Relaxed structures from a DFT study of these cases:
- the reaction Hf(CO)* + 4 Cl* → Hf vacancy + HfCl4(CO)(g) at a top Hf atom (originally bonded to 4 O and 3 Cl) on chlorinated monoclinic HfO2(-111), with 9.2 Cl per nm²
- the reaction Hf* + CO(g) → Hf(CO)* at a top Hf atom (originally bonded to 4 O and 3 Cl) on chlorinated monoclinic HfO2(-111), with 9.2 Cl per nm²
- a top Hf atom (originally bonded to 4 O and 3 Cl) carrying 1 CO on chlorinated monoclinic HfO2(-111), with 9.2 Cl per nm²
- the reaction Hf* + 4 Cl* → Hf vacancy + HfCl4(g) at a top Hf atom (originally bonded to 4 O and 3 Cl) on chlorinated monoclinic HfO2(-111), with 9.2 Cl per nm²
- the reaction Hf* + 4 Cl* + CO(g) → Hf vacancy + HfCl4(CO)(g) at a top Hf atom (originally bonded to 4 O and 3 Cl) on chlorinated monoclinic HfO2(-111), with 9.2 Cl per nm²

They can include metastable forms and reference structures, such as a clean host or a free molecule. Learned potentials proposed many of the starting structures, and made any amorphous part.

A slab (20 Cl, 35 Hf and 60 O atoms), relaxed in r2SCAN+rVV10 with the first 42 atoms held:
115
Lattice="11.8704 0 0 -4.9449 11.0328 0 0 0 30" pbc="T T F"
Cl 4.511 2.11 6
Cl -1.092 5.788 6.001
Cl 5.171 9.465 6
Cl -0.351 2.509 6.469
Cl 5.913 6.187 6.468
Cl 0.31 9.863 6.469
Cl 7.944 3.608 6.684
Cl 2.34 7.286 6.684
Cl -3.265 10.963 6.684
Cl 7.888 0.628 6.99
Cl 2.283 4.305 6.99
Cl -3.322 7.982 6.99
O 10.39 0.469 8.192
Hf 9.594 2.335 8.177
O 4.785 4.146 8.191
Hf 3.989 6.012 8.177
O -0.821 7.824 8.192
Hf -1.616 9.69 8.177
Hf 3.752 2.41 8.281
Hf -1.853 6.087 8.281
Hf 4.413 9.765 8.281
O 4.139 0.48 8.472
O -1.466 4.158 8.473
O 4.799 7.835 8.473
Hf 6.124 0.074 8.667
Hf 0.519 3.752 8.666
Hf 6.784 7.429 8.666
O 1.78 2.051 8.759
O 8.045 5.729 8.76
O 2.44 9.406 8.759
Hf 0.452 0.42 8.874
Hf 6.717 4.098 8.874
Hf 1.112 7.775 8.874
O 5.896 2.092 9.122
O 0.29 5.77 9.121
O 6.556 9.447 9.121
O -0.585 2.196 9.509
O 5.681 5.873 9.509
O 0.076 9.551 9.509
O 8.383 2.891 9.671
O 2.777 6.569 9.671
O -2.828 10.246 9.671
O 3.764 2.913 10.369
O -1.862 6.561 10.377
O 4.432 10.306 10.402
O 1.005 3.827 10.73
O 7.276 7.545 10.742
O 6.62 0.208 10.755
O 0.232 0.288 10.994
O 6.489 3.98 10.964
O 0.895 7.657 10.987
Hf 5.461 2.003 11.231
Hf -0.146 5.688 11.22
Hf 6.078 9.401 11.324
O 4.834 7.762 11.387
O 4.195 0.404 11.488
O -1.395 4.101 11.539
Hf -0.285 2.283 11.641
Hf 5.966 5.971 11.573
Hf 8.511 3.527 11.705
Hf 2.915 7.194 11.71
Hf 0.396 9.67 11.652
Hf -2.69 10.804 11.711
O -1.546 9.039 11.809
O 9.648 1.738 11.863
Hf 2.784 3.738 11.938
O 4.068 5.348 11.888
Hf -2.822 7.454 11.928
Hf 8.422 0.097 12.002
O 2.444 9.218 12.295
O 1.748 1.789 12.369
O 7.928 5.537 12.384
O 1.589 5.551 12.441
O 7.226 2.014 12.501
O -3.966 9.269 12.545
O 4.475 2.785 12.817
O -1.008 6.608 12.817
O 5.158 10.244 12.912
O -0.227 2.627 13.699
O 3.017 7.218 13.737
O 0.452 10.093 13.669
O 8.859 3.699 13.839
Cl 5.854 6.939 13.946
O -2.344 10.881 13.854
O -3.084 7.322 13.997
O 7.965 0.113 14.096
O 2.529 3.742 14.051
O 6.353 4.016 14.422
Hf 1.441 1.546 14.49
Hf 1.946 5.69 14.519
Hf 2.263 9.033 14.473
Hf 7.577 2.103 14.61
Hf 7.824 5.46 14.6
Hf 4.501 3.191 14.748
O -4.746 10.92 14.701
Hf -1.019 6.908 14.767
Hf -3.424 9.242 14.757
O 0.096 5.058 14.887
O 5.693 1.531 15.108
Hf -1.35 3.55 15.129
O 0.943 7.456 15.06
O -1.451 8.87 15.135
Hf 5.035 10.75 15.053
Hf -0.651 10.892 15.184
O 9.53 1.706 15.273
O 3.27 1.698 15.391
O 3.96 9.137 15.364
O -2.22 5.436 15.528
Cl 3.761 5.181 16.259
Cl 7.522 7.558 16.484
Cl 0.428 2.584 16.649
Cl 1.137 10.01 16.697
Cl 7.884 3.579 16.759
Cl -2.682 10.569 16.902
Cl 5.583 10.653 17.384

A slab (20 Cl, 35 Hf and 60 O atoms), relaxed in r2SCAN+rVV10 with the first 42 atoms held:
115
Lattice="11.8704 0 0 -4.9449 11.0328 0 0 0 30" pbc="T T F"
Cl 4.511 2.11 6
Cl -1.092 5.788 6.001
Cl 5.171 9.465 6
Cl -0.351 2.509 6.469
Cl 5.913 6.187 6.468
Cl 0.31 9.863 6.469
Cl 7.944 3.608 6.684
Cl 2.34 7.286 6.684
Cl -3.265 10.963 6.684
Cl 7.888 0.628 6.99
Cl 2.283 4.305 6.99
Cl -3.322 7.982 6.99
O 10.39 0.469 8.192
Hf 9.594 2.335 8.177
O 4.785 4.146 8.191
Hf 3.989 6.012 8.177
O -0.821 7.824 8.192
Hf -1.616 9.69 8.177
Hf 3.752 2.41 8.281
Hf -1.853 6.087 8.281
Hf 4.413 9.765 8.281
O 4.139 0.48 8.472
O -1.466 4.158 8.473
O 4.799 7.835 8.473
Hf 6.124 0.074 8.667
Hf 0.519 3.752 8.666
Hf 6.784 7.429 8.666
O 1.78 2.051 8.759
O 8.045 5.729 8.76
O 2.44 9.406 8.759
Hf 0.452 0.42 8.874
Hf 6.717 4.098 8.874
Hf 1.112 7.775 8.874
O 5.896 2.092 9.122
O 0.29 5.77 9.121
O 6.556 9.447 9.121
O -0.585 2.196 9.509
O 5.681 5.873 9.509
O 0.076 9.551 9.509
O 8.383 2.891 9.671
O 2.777 6.569 9.671
O -2.828 10.246 9.671
O 3.768 2.933 10.395
O -1.859 6.565 10.402
O 4.439 10.301 10.372
O 1.007 3.85 10.733
O 7.287 7.547 10.73
O 6.61 0.206 10.752
O 0.234 0.286 10.99
O 6.49 3.986 10.972
O 0.883 7.633 10.991
Hf -0.14 5.679 11.242
Hf 5.431 2.034 11.297
Hf 6.095 9.377 11.251
O 4.837 7.764 11.367
O 4.205 0.389 11.49
O -1.413 4.108 11.513
Hf -0.282 2.308 11.636
Hf 5.977 5.976 11.572
Hf 0.399 9.638 11.621
Hf 8.508 3.529 11.725
Hf 2.92 7.188 11.716
Hf -2.675 10.813 11.677
O -1.558 9.02 11.819
Hf 8.385 0.11 11.933
O 9.662 1.717 11.856
O 4.082 5.374 11.911
Hf 2.841 3.74 12.006
Hf -2.823 7.406 11.965
O 2.451 9.21 12.247
O 1.776 1.815 12.308
O 7.924 5.543 12.388
O 7.243 2.003 12.486
O 1.595 5.534 12.477
O -3.978 9.257 12.505
O 4.481 2.804 12.899
O -1.044 6.587 12.888
O 5.15 10.175 12.861
O 0.437 9.949 13.648
O -0.183 2.785 13.651
O 2.998 7.254 13.749
O -2.299 10.876 13.788
O 8.852 3.643 13.856
Cl 5.875 6.967 13.943
O 7.966 0.047 14
O -3.125 7.385 14.114
O 2.531 3.705 14.171
Hf 1.506 1.695 14.391
O 0.26 0.101 14.463
Hf 2.286 9.032 14.475
Hf 7.619 2.03 14.612
O 6.398 3.871 14.607
Hf 1.889 5.712 14.554
Hf -3.487 9.358 14.58
Hf 7.744 5.406 14.713
Hf -1.089 6.951 14.846
Hf 5.122 10.653 14.808
O 5.705 1.39 14.904
O 0.055 5.113 15.034
O 0.878 7.507 15.039
O 9.677 1.531 15.076
Hf 4.519 3.123 15.092
Hf -0.579 10.857 15.094
Hf -1.369 3.542 15.155
O 3.218 1.51 15.488
O -2.254 5.428 15.518
O -1.668 9.021 15.451
O 3.921 9.255 15.507
Cl 3.635 5.454 16.23
Cl 6.796 9.319 16.479
Cl 0.419 2.482 16.631
Cl 1.109 10.016 16.705
Cl 8.417 3.123 16.84
Cl 7.004 6.129 16.839
Cl 5.068 2.906 17.432

A molecule (1 C, 4 Cl, 1 Hf and 1 O atoms), relaxed in r2SCAN+rVV10:
7
pbc="F F F"
Hf -0.062 0.536 -0.516
Cl 0.891 -1.192 -1.753
Cl -2.284 0.241 0.114
Cl 1.321 1.559 1.053
Cl -0.252 2.198 -2.115
C 0.146 -1.268 1.221
O 0.239 -2.074 1.996

A slab (20 Cl, 35 Hf and 60 O atoms), relaxed in r2SCAN+rVV10 with the first 42 atoms held:
115
Lattice="11.8704 0 0 -4.9449 11.0328 0 0 0 30" pbc="T T F"
Cl 4.511 2.11 6
Cl -1.092 5.788 6.001
Cl 5.171 9.465 6
Cl -0.351 2.509 6.469
Cl 5.913 6.187 6.468
Cl 0.31 9.863 6.469
Cl 7.944 3.608 6.684
Cl 2.34 7.286 6.684
Cl -3.265 10.963 6.684
Cl 7.888 0.628 6.99
Cl 2.283 4.305 6.99
Cl -3.322 7.982 6.99
O 10.39 0.469 8.192
Hf 9.594 2.335 8.177
O 4.785 4.146 8.191
Hf 3.989 6.012 8.177
O -0.821 7.824 8.192
Hf -1.616 9.69 8.177
Hf 3.752 2.41 8.281
Hf -1.853 6.087 8.281
Hf 4.413 9.765 8.281
O 4.139 0.48 8.472
O -1.466 4.158 8.473
O 4.799 7.835 8.473
Hf 6.124 0.074 8.667
Hf 0.519 3.752 8.666
Hf 6.784 7.429 8.666
O 1.78 2.051 8.759
O 8.045 5.729 8.76
O 2.44 9.406 8.759
Hf 0.452 0.42 8.874
Hf 6.717 4.098 8.874
Hf 1.112 7.775 8.874
O 5.896 2.092 9.122
O 0.29 5.77 9.121
O 6.556 9.447 9.121
O -0.585 2.196 9.509
O 5.681 5.873 9.509
O 0.076 9.551 9.509
O 8.383 2.891 9.671
O 2.777 6.569 9.671
O -2.828 10.246 9.671
O 3.744 2.874 10.403
O -1.818 6.61 10.357
O 4.423 10.285 10.395
O 1.023 3.835 10.733
O 7.251 7.601 10.74
O 6.621 0.197 10.761
O 0.225 0.27 10.975
O 6.438 3.927 10.981
O 0.904 7.65 10.988
Hf 5.458 2.012 11.235
Hf -0.162 5.69 11.221
Hf 6.094 9.381 11.312
O 4.819 7.774 11.412
O 4.197 0.407 11.532
O -1.374 4.065 11.517
Hf -0.29 2.256 11.603
Hf 6.019 5.979 11.628
Hf 8.511 3.566 11.726
Hf 2.93 7.137 11.669
Hf 0.378 9.65 11.654
Hf -2.683 10.782 11.69
O 9.649 1.693 11.844
O 4.038 5.339 11.825
O -1.539 9.03 11.852
Hf 8.454 0.066 11.969
Hf 2.776 3.748 11.952
O 8.04 5.527 12.031
Hf -2.87 7.377 11.965
O 1.74 1.757 12.345
O 2.442 9.167 12.341
O 7.211 1.973 12.53
O 1.601 5.567 12.483
O -3.977 9.295 12.567
O -1.111 6.499 12.799
O 4.543 2.913 12.885
O 5.176 10.246 12.912
O 5.959 6.642 13.538
O -0.281 2.526 13.682
O 0.497 10.118 13.68
O 8.846 3.577 13.827
O 3.172 7.165 13.795
O -2.327 10.913 13.873
O -3.048 7.404 14.048
O 2.323 3.6 14.08
O 8.037 0.04 14.153
Hf 2.212 9.011 14.425
Hf 1.45 1.58 14.469
Hf 7.6 2.004 14.537
O 0.825 7.499 14.511
Hf 1.909 5.635 14.595
Hf -1.123 6.934 14.72
Hf -3.397 9.271 14.699
O -4.779 10.961 14.738
Hf 4.377 3.171 14.819
O -0.039 5.078 14.871
O 5.679 1.496 14.985
Hf -1.392 3.49 15.009
Hf 4.845 6.987 15.023
Hf 5.081 10.786 15.065
O 3.987 5.143 15.155
O -1.406 8.895 15.186
O 4.176 8.953 15.156
Hf -0.642 10.889 15.184
O 3.244 1.696 15.503
O 9.436 1.733 15.456
Cl 6.597 4.023 15.846
Cl 6.857 7.958 16.282
Cl -2.327 5.462 16.478
Cl 0.39 2.572 16.614
Cl 1.223 9.988 16.644
Cl 2.541 6.848 16.799
Cl -2.713 10.504 16.931
Cl 5.2 10.644 17.445

A slab (20 Cl, 35 Hf and 60 O atoms), relaxed in r2SCAN+rVV10 with the first 42 atoms held:
115
Lattice="11.8704 0 0 -4.9449 11.0328 0 0 0 30" pbc="T T F"
Cl 4.511 2.11 6
Cl -1.092 5.788 6.001
Cl 5.171 9.465 6
Cl -0.351 2.509 6.469
Cl 5.913 6.187 6.468
Cl 0.31 9.863 6.469
Cl 7.944 3.608 6.684
Cl 2.34 7.286 6.684
Cl -3.265 10.963 6.684
Cl 7.888 0.628 6.99
Cl 2.283 4.305 6.99
Cl -3.322 7.982 6.99
O 10.39 0.469 8.192
Hf 9.594 2.335 8.177
O 4.785 4.146 8.191
Hf 3.989 6.012 8.177
O -0.821 7.824 8.192
Hf -1.616 9.69 8.177
Hf 3.752 2.41 8.281
Hf -1.853 6.087 8.281
Hf 4.413 9.765 8.281
O 4.139 0.48 8.472
O -1.466 4.158 8.473
O 4.799 7.835 8.473
Hf 6.124 0.074 8.667
Hf 0.519 3.752 8.666
Hf 6.784 7.429 8.666
O 1.78 2.051 8.759
O 8.045 5.729 8.76
O 2.44 9.406 8.759
Hf 0.452 0.42 8.874
Hf 6.717 4.098 8.874
Hf 1.112 7.775 8.874
O 5.896 2.092 9.122
O 0.29 5.77 9.121
O 6.556 9.447 9.121
O -0.585 2.196 9.509
O 5.681 5.873 9.509
O 0.076 9.551 9.509
O 8.383 2.891 9.671
O 2.777 6.569 9.671
O -2.828 10.246 9.671
O 3.746 2.891 10.397
O -1.827 6.611 10.355
O 4.432 10.254 10.389
O 6.629 0.199 10.748
O 1.009 3.833 10.729
O 7.255 7.593 10.741
O 0.217 0.263 10.971
O 6.447 3.934 10.991
O 0.898 7.648 10.98
Hf 5.45 2.031 11.237
Hf -0.166 5.691 11.225
Hf 6.126 9.354 11.263
O 4.206 0.41 11.494
O -1.383 4.063 11.534
O 4.842 7.769 11.477
Hf -0.294 2.258 11.599
Hf 0.366 9.639 11.642
Hf 8.506 3.555 11.739
Hf 6.021 5.984 11.701
Hf 2.926 7.117 11.688
Hf -2.674 10.805 11.667
O 9.642 1.662 11.821
O 4.05 5.342 11.84
O -1.548 9.044 11.846
Hf 8.407 0.071 11.909
Hf 2.767 3.765 11.946
Hf -2.86 7.373 11.972
O 8.057 5.518 12.063
O 1.748 1.771 12.303
O 2.448 9.147 12.305
O 1.608 5.581 12.442
O 7.204 1.961 12.529
O -3.967 9.306 12.548
O -1.104 6.559 12.785
O 4.534 2.916 12.886
O 5.191 10.213 12.896
O 5.981 6.56 13.641
O -0.289 2.483 13.664
O 0.5 10.119 13.653
O -2.268 10.965 13.836
O 8.867 3.478 13.854
O 3.153 7.177 13.88
O 2.294 3.593 14.047
O -3.058 7.416 14.073
O 3.106 11.023 14.05
Hf 1.491 1.62 14.431
Hf 2.181 9.006 14.383
Hf 7.63 1.933 14.544
O 0.815 7.492 14.517
Hf 1.86 5.606 14.633
Hf -3.329 9.326 14.633
O 0.215 0.008 14.658
O -0.144 5.007 14.672
Hf -1.133 6.919 14.731
Hf 4.392 3.206 14.822
Hf 5.136 10.658 14.827
O 5.699 1.47 14.971
Hf -1.363 3.439 15.022
O 3.896 5.149 15.124
Hf 4.845 6.966 15.153
O -1.374 8.908 15.153
Hf -0.618 10.915 15.182
O 4.074 8.983 15.314
O 9.483 1.523 15.474
O 3.273 1.732 15.5
Cl 6.636 3.967 15.801
Cl 6.715 8.655 16.157
Cl -2.301 5.422 16.488
Cl 0.394 2.548 16.614
Cl 1.256 9.942 16.627
Cl -2.605 10.556 16.923
Cl 1.648 6.062 16.992
Cl 5.097 6.435 17.503

A slab (20 Cl, 35 Hf and 60 O atoms), relaxed in r2SCAN+rVV10 with the first 42 atoms held:
115
Lattice="11.8704 0 0 -4.9449 11.0328 0 0 0 30" pbc="T T F"
Cl 4.511 2.11 6
Cl -1.092 5.788 6.001
Cl 5.171 9.465 6
Cl -0.351 2.509 6.469
Cl 5.913 6.187 6.468
Cl 0.31 9.863 6.469
Cl 7.944 3.608 6.684
Cl 2.34 7.286 6.684
Cl -3.265 10.963 6.684
Cl 7.888 0.628 6.99
Cl 2.283 4.305 6.99
Cl -3.322 7.982 6.99
O 10.39 0.469 8.192
Hf 9.594 2.335 8.177
O 4.785 4.146 8.191
Hf 3.989 6.012 8.177
O -0.821 7.824 8.192
Hf -1.616 9.69 8.177
Hf 3.752 2.41 8.281
Hf -1.853 6.087 8.281
Hf 4.413 9.765 8.281
O 4.139 0.48 8.472
O -1.466 4.158 8.473
O 4.799 7.835 8.473
Hf 6.124 0.074 8.667
Hf 0.519 3.752 8.666
Hf 6.784 7.429 8.666
O 1.78 2.051 8.759
O 8.045 5.729 8.76
O 2.44 9.406 8.759
Hf 0.452 0.42 8.874
Hf 6.717 4.098 8.874
Hf 1.112 7.775 8.874
O 5.896 2.092 9.122
O 0.29 5.77 9.121
O 6.556 9.447 9.121
O -0.585 2.196 9.509
O 5.681 5.873 9.509
O 0.076 9.551 9.509
O 8.383 2.891 9.671
O 2.777 6.569 9.671
O -2.828 10.246 9.671
O 3.735 2.899 10.421
O -1.818 6.584 10.37
O 4.425 10.286 10.37
O 7.269 7.59 10.72
O 6.603 0.213 10.756
O 1.03 3.839 10.755
O 0.224 0.264 10.976
O 6.441 3.939 10.978
O 0.901 7.641 10.987
Hf -0.145 5.682 11.225
Hf 5.412 2.05 11.287
Hf 6.122 9.357 11.261
O 4.816 7.795 11.355
O 4.185 0.393 11.524
O -1.366 4.063 11.529
Hf -0.281 2.265 11.597
Hf 6.018 5.989 11.628
Hf 0.363 9.645 11.641
Hf 8.516 3.563 11.729
Hf 2.937 7.153 11.658
Hf -2.687 10.764 11.696
O 9.646 1.682 11.806
O 4.06 5.367 11.84
O -1.544 9.01 11.843
Hf 8.393 0.101 11.881
Hf 2.829 3.741 12.032
Hf -2.866 7.354 11.983
O 8.031 5.518 12.073
O 2.43 9.19 12.3
O 1.743 1.749 12.351
O 7.208 2.001 12.524
O 1.639 5.582 12.509
O -3.996 9.262 12.561
O -1.089 6.5 12.809
O 4.512 2.884 12.941
O 5.177 10.27 12.856
O 6.002 6.86 13.479
O -0.316 2.432 13.692
O 0.499 10.118 13.675
O 8.946 3.503 13.82
O 3.194 7.294 13.785
O -2.354 10.834 13.851
O 8.01 0.049 14.036
O -3.038 7.368 14.075
O 2.28 3.578 14.171
Hf 1.468 1.546 14.444
Hf 2.204 9.043 14.41
Hf 7.585 2.01 14.535
O 0.841 7.498 14.549
Hf 1.938 5.651 14.588
Hf -1.107 6.902 14.737
Hf -3.384 9.229 14.721
Hf 5.082 10.789 14.767
O -4.783 10.897 14.797
O -0.025 5.038 14.871
O 4.018 5.224 14.859
Hf -1.349 3.441 15.046
Hf 4.872 7.034 14.981
O 5.713 1.521 15.092
Hf 4.352 3.204 15.081
O -1.388 8.866 15.193
Hf -0.638 10.869 15.186
O 4.212 9.078 15.264
O 3.233 1.568 15.394
Cl 6.702 4.238 15.444
O 9.414 1.617 15.511
Cl 6.818 8.027 16.361
Cl -2.289 5.428 16.512
Cl 0.371 2.462 16.637
Cl 1.257 9.98 16.639
Cl 2.693 6.847 16.766
Cl -2.687 10.447 16.959
Cl 4.047 3.535 17.451
